Relaxed surfaces of In2SbTe (P4/mmm)

Miller indices refer to the conventional cell with roughly a = 4.4 Å, c = 6.2 Å. A slab's termination, or an adsorbate's site, needn't be the most stable one. Unless it was free, the lattice is the bulk crystal's, which may come from another functional.

A (310) slab (16 In, 8 Sb and 8 Te atoms), relaxed in r2SCAN+rVV10 with the first 12 atoms held:
32
Lattice="6.1004 0 0 0 13.6722 0 0 0 25.2778" pbc="T T F"
In 0 1.367 11.272
Sb 3.05 1.367 11.272
Te 0 8.203 11.272
In 3.05 8.203 11.272
Te 0 4.102 12.639
In 3.05 4.102 12.639
In 0 10.938 12.639
Sb 3.05 10.938 12.639
Te 0 0 14.006
In 3.05 0 14.006
In 0 6.836 14.006
Sb 3.05 6.836 14.006
Sb 3.05 0.196 7.073
In 0 0.165 7.269
Te 0 2.93 8.337
In 3.05 2.657 8.645
In 0 9.599 8.601
Sb 3.05 9.57 8.648
In 3.05 12.361 9.621
Te 0 12.329 9.915
In 0 5.408 10.013
Sb 3.05 5.424 9.998
In 3.05 9.572 15.152
Sb 3.05 2.687 15.281
Te 0 9.504 15.36
In 0 2.853 15.717
In 3.05 5.36 16.516
Sb 3.05 12.124 16.655
In 0 12.435 16.722
Te 0 5.601 16.808
In 3.05 1.123 17.795
Te 0 1.346 18.273

A (113) slab (28 In, 14 Sb and 14 Te atoms), relaxed in r2SCAN+rVV10:
56
Lattice="6.1144 0 0 0 22.0303 0 0 0 26.1919" pbc="T T F"
Te 0 19.603 7.025
In 3.057 19.556 7.442
Sb 0 1.91 7.983
Sb 3.057 12.664 8.056
In 3.057 1.549 8.157
In 0 12.572 8.229
Te 0 6.087 8.711
Te 3.057 16.875 8.682
In 0 17.374 9.004
In 3.057 6.007 9.079
In 0 21.447 9.455
Sb 0 10.069 9.709
In 3.057 10.331 9.773
Sb 3.057 21.134 9.921
In 0 3.591 10.371
In 3.057 14.383 10.447
Te 0 14.528 10.449
Te 3.057 3.38 10.576
In 3.057 18.479 11.318
In 0 7.55 11.354
Sb 3.057 7.794 11.433
Sb 0 18.634 11.657
In 0 11.74 12.081
Te 3.057 11.951 12.241
Te 0 0.778 12.253
In 3.057 0.764 12.305
Sb 0 5.068 13.096
In 3.057 5.068 13.096
In 0 16.083 13.096
Sb 3.057 16.083 13.096
Te 0 9.357 13.939
In 3.057 9.371 13.887
Te 3.057 20.215 13.951
In 0 20.426 14.111
Sb 0 13.532 14.535
Sb 3.057 2.342 14.759
In 0 2.585 14.838
In 3.057 13.687 14.874
Te 3.057 6.755 15.615
Te 0 17.638 15.743
In 3.057 17.782 15.745
In 0 6.544 15.821
Sb 3.057 11.032 16.271
In 3.057 21.835 16.419
Sb 0 0.066 16.483
In 0 10.719 16.737
In 3.057 4.129 17.113
In 0 14.792 17.188
Te 0 4.049 17.481
Te 3.057 15.29 17.509
In 3.057 8.587 18.035
In 0 19.594 17.963
Sb 3.057 19.501 18.136
Sb 0 8.225 18.209
In 3.057 12.61 18.75
Te 0 12.563 19.167

A (201) slab (28 In, 14 Sb and 14 Te atoms), relaxed in r2SCAN+rVV10 with the first 20 atoms held:
56
Lattice="8.6471 0 0 0 12.9442 0 0 0 28.6033" pbc="T T F"
Te 2.162 3.584 12.264
Te 6.485 3.584 12.264
In 0 10.056 12.264
In 4.324 10.056 12.264
In 2.162 6.459 13.283
In 6.485 6.459 13.283
Sb 0 12.931 13.283
Sb 4.324 12.931 13.283
In 0 2.862 14.302
In 4.324 2.862 14.302
Te 2.162 9.334 14.302
Te 6.485 9.334 14.302
Sb 0 5.737 15.32
Sb 4.324 5.737 15.32
In 2.162 12.209 15.32
In 6.485 12.209 15.32
Te 2.162 2.14 16.339
Te 6.485 2.14 16.339
In 0 8.612 16.339
In 4.324 8.612 16.339
Sb 0.044 8.832 7.234
In 2.127 2.133 7.454
In 4.365 11.674 8.022
Te 6.632 4.983 8.076
Te 2.151 5.071 8.087
In 0.005 11.401 8.487
In 6.78 7.692 9.136
Sb 4.421 1.544 9.324
In 1.939 7.87 9.254
Sb 8.613 1.25 9.373
In 4.417 4.428 9.853
In 0.027 4.396 10.054
Te 2.266 10.811 10.241
Te 6.409 10.8 10.24
Sb 4.375 7.245 10.927
In 2.273 0.775 11.148
In 6.435 0.682 11.291
Sb 0.015 7.17 11.389
Sb 4.338 11.497 17.214
In 2.111 5.042 17.312
In 6.597 4.949 17.456
Sb 0.052 11.422 17.677
Te 2.085 7.868 18.363
Te 6.59 7.856 18.362
In 4.351 1.328 18.549
In 0.094 1.296 18.75
Sb 4.29 4.473 19.23
Sb 0.097 4.18 19.28
In 6.263 10.798 19.349
In 2.457 10.976 19.467
In 4.328 7.266 20.116
Te 2.309 0.741 20.528
Te 6.475 0.652 20.517
In 0.041 6.994 20.582
In 6.451 3.591 21.149
Sb 4.368 9.835 21.369
